Relaxed surfaces of ZrLa3Pd12 (Im-3m)

Miller indices refer to the conventional cell with roughly a = 8.3 Å. A slab's termination, or an adsorbate's site, needn't be the most stable one. Unless it was free, the lattice is the bulk crystal's, which may come from another functional.

A (111) slab (15 La, 60 Pd and 5 Zr atoms), relaxed in r2SCAN:
80
Lattice="11.7369 0 0 5.8685 10.1645 0 0 0 25.3438" pbc="T T F"
La 11.737 3.395 7.677
La 8.809 8.467 7.677
La 14.665 8.467 7.677
Pd 4.475 0.924 7.949
Pd 7.262 0.924 7.949
Pd 3.037 3.413 7.949
Pd 8.7 3.413 7.949
Pd 4.431 5.828 7.949
Pd 7.306 5.828 7.949
Pd 1.439 0.831 7.952
Pd 10.298 0.831 7.952
Pd 10.292 5.942 8
Pd 13.182 5.942 8
Pd 11.737 8.445 8
Pd 5.868 8.503 7.952
Zr 5.868 3.388 8.133
Pd 10.329 4.28 10.236
Pd 13.145 4.28 10.236
Pd 8.871 6.805 10.236
Zr 11.737 6.776 10.244
Pd 14.603 6.805 10.236
Pd 10.279 9.244 10.236
Pd 13.195 9.244 10.236
La 2.92 1.686 10.268
Pd 5.868 1.731 10.286
La 8.817 1.686 10.268
Pd 11.737 1.672 10.335
Pd 4.433 4.217 10.286
Pd 7.304 4.217 10.286
La 5.868 6.793 10.268
Pd 7.316 9.329 10.335
Pd 16.158 9.329 10.335
Pd 11.737 5.116 12.575
Pd 10.299 7.606 12.575
Pd 13.175 7.606 12.575
Zr 0 0 12.672
Pd 2.858 0 12.672
La 5.868 0 12.672
Pd 8.879 0 12.672
Pd 1.429 2.475 12.672
Pd 10.308 2.475 12.672
La 2.934 5.082 12.672
La 8.803 5.082 12.672
Pd 4.44 7.69 12.672
Pd 7.297 7.69 12.672
Pd 4.431 2.558 12.768
Pd 7.306 2.558 12.768
Pd 5.868 5.048 12.768
Pd 1.448 0.836 15.009
Pd 10.289 0.836 15.009
Pd 5.868 8.493 15.009
Pd 4.41 0.921 15.108
Pd 7.327 0.921 15.108
Pd 3.002 3.359 15.108
Zr 5.868 3.388 15.1
Pd 8.735 3.359 15.108
La 11.737 3.372 15.076
Pd 4.461 5.885 15.108
Pd 7.276 5.885 15.108
Pd 10.301 5.948 15.058
Pd 13.172 5.948 15.058
Pd 11.737 8.434 15.058
La 8.788 8.479 15.076
La 14.685 8.479 15.076
Zr 11.737 6.776 17.211
Pd 5.868 1.719 17.344
Pd 4.423 4.223 17.344
Pd 7.314 4.223 17.344
Pd 11.737 1.662 17.392
Pd 10.3 4.337 17.395
Pd 13.174 4.337 17.395
Pd 8.906 6.751 17.395
Pd 14.568 6.751 17.395
Pd 10.343 9.241 17.395
Pd 13.131 9.241 17.395
Pd 7.308 9.334 17.392
Pd 16.166 9.334 17.392
La 2.941 1.698 17.666
La 8.796 1.698 17.666
La 5.868 6.769 17.666

A (110) slab (6 La, 24 Pd and 2 Zr atoms), relaxed in r2SCAN:
32
Lattice="7.1874 0 0 -2.3958 6.7763 0 0 0 27.3769" pbc="T T F"
La 4.764 1.713 7.979
Pd 2.284 3.467 8.242
Pd -0.054 2.601 9.345
Pd 2.322 5.96 9.345
Pd 2.475 0.936 9.4
Pd 4.734 4.13 9.4
La -2.352 6.746 10.567
Pd 0.073 5.031 10.676
Pd 4.786 1.698 10.835
Zr 2.413 3.376 10.863
Pd 2.405 0.898 12.21
Pd 0.074 2.522 12.186
Pd 4.746 4.21 12.21
Pd 2.439 5.866 12.186
La 0.021 5.067 13.612
Pd 2.411 3.378 13.688
Pd -2.381 6.766 13.689
La 4.813 1.679 13.765
Pd 2.35 0.822 15.167
Pd 0.043 2.478 15.191
Pd 4.8 4.287 15.167
Pd 2.47 5.91 15.191
Pd -0.006 5.086 16.542
Zr -2.378 6.764 16.514
Pd 4.864 1.643 16.701
La 2.439 3.358 16.81
Pd 2.338 0.742 17.977
Pd -0.074 2.572 18.032
Pd 4.871 4.324 17.977
Pd 2.342 5.989 18.032
Pd 7.076 0.079 19.135
La -0.027 5.102 19.398

A (211) slab (12 La, 48 Pd and 4 Zr atoms), relaxed in r2SCAN with the first 25 atoms held:
64
Lattice="7.1874 0 0 0 11.7369 0 0 0 29.1074" pbc="T T F"
Pd 4.731 0 12.034
Pd 0 4.438 12.774
Pd 0 7.299 12.774
Pd 0.06 1.43 12.86
Pd 0.06 10.307 12.86
Zr 2.396 0 13.685
Pd 2.396 2.86 13.685
La 2.396 5.868 13.685
Pd 2.396 8.877 13.685
Pd 4.731 1.43 14.511
Pd 4.731 10.307 14.511
Pd 4.792 4.438 14.596
Pd 4.792 7.299 14.596
Pd 0.06 0 15.337
La 0 2.934 15.379
Pd 7.127 5.868 15.422
La 0 8.803 15.379
Pd 2.396 1.43 16.162
Pd 2.456 4.438 16.248
Pd 2.456 7.299 16.248
Pd 2.396 10.307 16.162
La 4.792 0 17.073
Pd 4.792 3.008 17.073
Zr 4.792 5.868 17.073
Pd 4.792 8.729 17.073
Pd 0.012 4.474 8.075
Pd 0.012 7.263 8.075
La 2.425 3.014 8.491
La 2.425 8.723 8.491
Pd 2.397 5.868 8.752
Pd 2.733 0 8.941
Pd 4.869 1.606 9.439
Pd 4.869 10.13 9.439
Pd 4.816 4.465 9.473
Pd 4.816 7.272 9.473
La 7.181 0 10.097
Pd 0.053 2.956 10.326
Pd 0.053 8.781 10.326
Zr 0.026 5.868 10.374
Pd 2.351 4.406 11.126
Pd 2.351 7.331 11.126
Pd 2.352 1.45 11.227
Pd 2.352 10.287 11.227
La 4.789 2.935 11.981
Pd 4.843 5.868 11.975
La 4.789 8.802 11.981
Pd 0.002 1.457 17.923
Pd 7.161 4.462 17.914
Pd 7.161 7.275 17.914
Pd 0.002 10.28 17.923
Pd 2.42 5.868 18.714
Pd 2.344 0 18.762
La 2.429 2.987 18.885
La 2.429 8.75 18.885
Pd 4.834 4.487 19.496
Pd 4.834 7.25 19.496
Pd 4.775 1.399 19.689
Pd 4.775 10.338 19.689
Zr 7.13 0 20.178
Pd 7.004 2.906 20.289
Pd 7.004 8.831 20.289
La 7.176 5.868 20.511
Pd 1.991 1.369 21.157
Pd 1.991 10.368 21.157

A (100) slab (9 La, 36 Pd and 3 Zr atoms), relaxed in r2SCAN:
48
Lattice="8.2993 0 0 0 8.2993 0 0 0 27.9844" pbc="T T F"
Pd 1.916 0 8.109
Pd 6.383 0 8.109
Pd 0 1.916 8.109
Pd 0 6.383 8.109
La 4.15 4.15 9.599
La 4.15 0 9.689
La 0 4.15 9.689
Zr 0 0 10.05
Pd 2.078 2.078 9.986
Pd 6.221 2.078 9.986
Pd 2.078 6.221 9.986
Pd 6.221 6.221 9.986
Pd 2.071 0 11.928
Pd 6.228 0 11.928
Pd 0 2.071 11.928
Pd 4.15 2.161 11.925
Pd 2.161 4.15 11.925
Pd 6.138 4.15 11.925
Pd 4.15 6.138 11.925
Pd 0 6.228 11.928
La 0 0 13.992
La 4.15 0 13.992
Pd 2.155 2.155 13.992
Pd 6.145 2.155 13.992
La 0 4.15 13.992
Zr 4.15 4.15 13.992
Pd 2.155 6.145 13.992
Pd 6.145 6.145 13.992
Pd 2.071 0 16.056
Pd 6.228 0 16.056
Pd 0 2.071 16.056
Pd 4.15 2.161 16.059
Pd 2.161 4.15 16.059
Pd 6.138 4.15 16.059
Pd 4.15 6.138 16.059
Pd 0 6.228 16.056
Zr 0 0 17.935
Pd 2.078 2.078 17.999
Pd 6.221 2.078 17.999
Pd 2.078 6.221 17.999
Pd 6.221 6.221 17.999
La 4.15 0 18.296
La 0 4.15 18.296
La 4.15 4.15 18.385
Pd 1.916 0 19.876
Pd 6.383 0 19.876
Pd 0 1.916 19.876
Pd 0 6.383 19.876
